Relaxed surfaces of BaPd2Sn (Pnma)

Miller indices refer to the conventional cell with roughly a = 8.0 Å, b = 7.2 Å, c = 6.6 Å. A slab's termination, or an adsorbate's site, needn't be the most stable one. Unless it was free, the lattice is the bulk crystal's, which may come from another functional.

A (101) slab with H added as an adsorbate (8 Ba, 1 H, 16 Pd and 8 Sn atoms), relaxed in r2SCAN with the first 16 atoms held:
33
Lattice="7.0558 0 0 0 10.5601 0 0 0 24.638" pbc="T T F"
Ba 5.292 8.968 6.641
Ba 1.764 3.737 6.679
Sn 1.764 7.286 7.145
Pd 3.958 1.538 7.341
Pd 6.626 1.538 7.341
Sn 5.292 3.776 8.125
Pd 3.934 6.138 8.203
Pd 6.649 6.138 8.203
Sn 1.764 0.577 8.424
Pd 0.374 8.851 8.884
Pd 3.154 8.851 8.884
Pd 0.42 2.895 9.653
Pd 3.108 2.895 9.653
Sn 5.292 7.712 10.066
Ba 5.292 0.726 10.24
Ba 1.764 6.026 10.477
Ba 5.293 4.524 11.672
Ba 1.761 9.862 11.891
Sn 1.766 2.865 12.08
Pd 3.954 7.719 12.506
Pd 6.637 7.711 12.509
Pd 3.899 1.712 13.278
Pd 6.684 1.715 13.271
Sn 5.296 9.983 13.702
Sn 1.769 6.775 13.933
Pd 0.404 4.425 13.956
Pd 3.122 4.425 13.951
Pd 0.44 9.022 14.815
Pd 3.091 9.033 14.81
Sn 5.29 3.279 15.015
Ba 5.29 6.837 15.447
Ba 1.759 1.715 15.543
H 1.764 9.429 15.94

A (101) slab with H added as an adsorbate (8 Ba, 1 H, 16 Pd and 8 Sn atoms), relaxed in r2SCAN with the first 16 atoms held:
33
Lattice="7.0558 0 0 0 10.5601 0 0 0 24.638" pbc="T T F"
Ba 5.292 8.968 6.641
Ba 1.764 3.737 6.679
Sn 1.764 7.286 7.145
Pd 3.958 1.538 7.341
Pd 6.626 1.538 7.341
Sn 5.292 3.776 8.125
Pd 3.934 6.138 8.203
Pd 6.649 6.138 8.203
Sn 1.764 0.577 8.424
Pd 0.374 8.851 8.884
Pd 3.154 8.851 8.884
Pd 0.42 2.895 9.653
Pd 3.108 2.895 9.653
Sn 5.292 7.712 10.066
Ba 5.292 0.726 10.24
Ba 1.764 6.026 10.477
Ba 5.376 4.534 11.634
Ba 1.813 9.846 11.886
Sn 1.69 2.832 12.106
Pd 3.839 7.477 12.539
Pd 6.524 7.78 12.468
Pd 3.993 1.888 13.101
Sn 5.055 9.994 13.595
Pd 6.787 1.563 13.67
Pd 3.175 4.612 13.791
Pd 0.463 4.402 13.949
Sn 1.564 6.857 14.043
Pd 0.353 9.331 14.619
Pd 3.02 8.986 14.877
Sn 5.312 3.41 14.967
H 0.045 0.355 15.093
Ba 5.238 6.924 15.459
Ba 2.227 1.733 15.596

A (101) slab with H added as an adsorbate (8 Ba, 1 H, 16 Pd and 8 Sn atoms), relaxed in r2SCAN with the first 16 atoms held:
33
Lattice="7.0558 0 0 0 10.5601 0 0 0 24.638" pbc="T T F"
Ba 5.292 8.968 6.641
Ba 1.764 3.737 6.679
Sn 1.764 7.286 7.145
Pd 3.958 1.538 7.341
Pd 6.626 1.538 7.341
Sn 5.292 3.776 8.125
Pd 3.934 6.138 8.203
Pd 6.649 6.138 8.203
Sn 1.764 0.577 8.424
Pd 0.374 8.851 8.884
Pd 3.154 8.851 8.884
Pd 0.42 2.895 9.653
Pd 3.108 2.895 9.653
Sn 5.292 7.712 10.066
Ba 5.292 0.726 10.24
Ba 1.764 6.026 10.477
Ba 5.373 4.537 11.713
Ba 1.795 9.84 11.89
Sn 1.703 2.845 12.055
Pd 3.871 7.521 12.498
Pd 6.552 7.792 12.467
Pd 3.913 1.775 13.113
Pd 6.697 1.688 13.349
Sn 5.21 10.055 13.748
Pd 3.085 4.493 13.831
Sn 1.641 6.79 14.006
Pd 0.407 4.362 14.103
Pd 0.393 9.101 14.748
Pd 3.053 8.984 14.782
Sn 5.199 3.308 14.964
Ba 1.954 1.615 15.504
Ba 5.262 6.891 15.45
H 4.68 2.562 16.523

A (101) slab with CO added as an adsorbate (8 Ba, 1 C, 1 O, 16 Pd and 8 Sn atoms), relaxed in r2SCAN with the first 16 atoms held:
34
Lattice="7.0558 0 0 0 10.5601 0 0 0 24.638" pbc="T T F"
Ba 5.292 8.968 6.641
Ba 1.764 3.737 6.679
Sn 1.764 7.286 7.145
Pd 3.958 1.538 7.341
Pd 6.626 1.538 7.341
Sn 5.292 3.776 8.125
Pd 3.934 6.138 8.203
Pd 6.649 6.138 8.203
Sn 1.764 0.577 8.424
Pd 0.374 8.851 8.884
Pd 3.154 8.851 8.884
Pd 0.42 2.895 9.653
Pd 3.108 2.895 9.653
Sn 5.292 7.712 10.066
Ba 5.292 0.726 10.24
Ba 1.764 6.026 10.477
Ba 5.292 4.508 11.651
Ba 1.764 9.874 11.89
Sn 1.763 2.865 12.077
Pd 3.948 7.714 12.535
Pd 6.634 7.718 12.533
Pd 3.888 1.72 13.29
Pd 6.695 1.719 13.29
Sn 5.291 10.006 13.736
Pd 0.394 4.449 13.903
Pd 3.133 4.45 13.902
Sn 1.762 6.767 13.899
Pd 0.451 9.071 14.846
Pd 3.075 9.073 14.845
Sn 5.29 3.296 14.99
Ba 5.292 6.814 15.446
Ba 1.763 2.052 15.654
C 1.761 9.664 16.232
O 1.764 10.155 17.32

A (101) slab with CO added as an adsorbate (8 Ba, 1 C, 1 O, 16 Pd and 8 Sn atoms), relaxed in r2SCAN with the first 16 atoms held:
34
Lattice="7.0558 0 0 0 10.5601 0 0 0 24.638" pbc="T T F"
Ba 5.292 8.968 6.641
Ba 1.764 3.737 6.679
Sn 1.764 7.286 7.145
Pd 3.958 1.538 7.341
Pd 6.626 1.538 7.341
Sn 5.292 3.776 8.125
Pd 3.934 6.138 8.203
Pd 6.649 6.138 8.203
Sn 1.764 0.577 8.424
Pd 0.374 8.851 8.884
Pd 3.154 8.851 8.884
Pd 0.42 2.895 9.653
Pd 3.108 2.895 9.653
Sn 5.292 7.712 10.066
Ba 5.292 0.726 10.24
Ba 1.764 6.026 10.477
Ba 5.298 4.527 11.65
Ba 1.778 9.843 11.865
Sn 1.758 2.847 12.064
Pd 3.905 7.536 12.477
Pd 6.596 7.841 12.585
Pd 6.65 1.747 13.247
Pd 3.854 1.695 13.309
Sn 5.3 10 13.69
Pd 0.371 4.424 13.935
Pd 3.1 4.475 13.869
Sn 1.68 6.799 13.981
Pd 3.042 9.085 14.663
Sn 5.239 3.292 14.995
Pd 0.321 8.953 15.058
Ba 5.125 6.784 15.473
Ba 1.723 1.838 15.556
C 0.379 9.755 16.742
O 0.549 10.449 17.665

A (101) slab (8 Ba, 16 Pd and 8 Sn atoms), relaxed in r2SCAN with the first 16 atoms held:
32
Lattice="7.0558 0 0 0 10.5601 0 0 0 24.638" pbc="T T F"
Ba 5.292 8.968 6.641
Ba 1.764 3.737 6.679
Sn 1.764 7.286 7.145
Pd 3.958 1.538 7.341
Pd 6.626 1.538 7.341
Sn 5.292 3.776 8.125
Pd 3.934 6.138 8.203
Pd 6.649 6.138 8.203
Sn 1.764 0.577 8.424
Pd 0.374 8.851 8.884
Pd 3.154 8.851 8.884
Pd 0.42 2.895 9.653
Pd 3.108 2.895 9.653
Sn 5.292 7.712 10.066
Ba 5.292 0.726 10.24
Ba 1.764 6.026 10.477
Ba 5.292 4.537 11.675
Ba 1.764 9.833 11.9
Sn 1.764 2.85 12.07
Pd 3.946 7.666 12.484
Pd 6.637 7.666 12.484
Pd 3.9 1.701 13.259
Pd 6.683 1.701 13.259
Sn 5.292 9.973 13.702
Pd 0.406 4.412 13.947
Pd 3.122 4.412 13.947
Sn 1.764 6.779 14.014
Pd 0.43 9.017 14.796
Pd 3.098 9.016 14.796
Sn 5.292 3.263 15.005
Ba 1.764 1.606 15.5
Ba 5.292 6.818 15.464
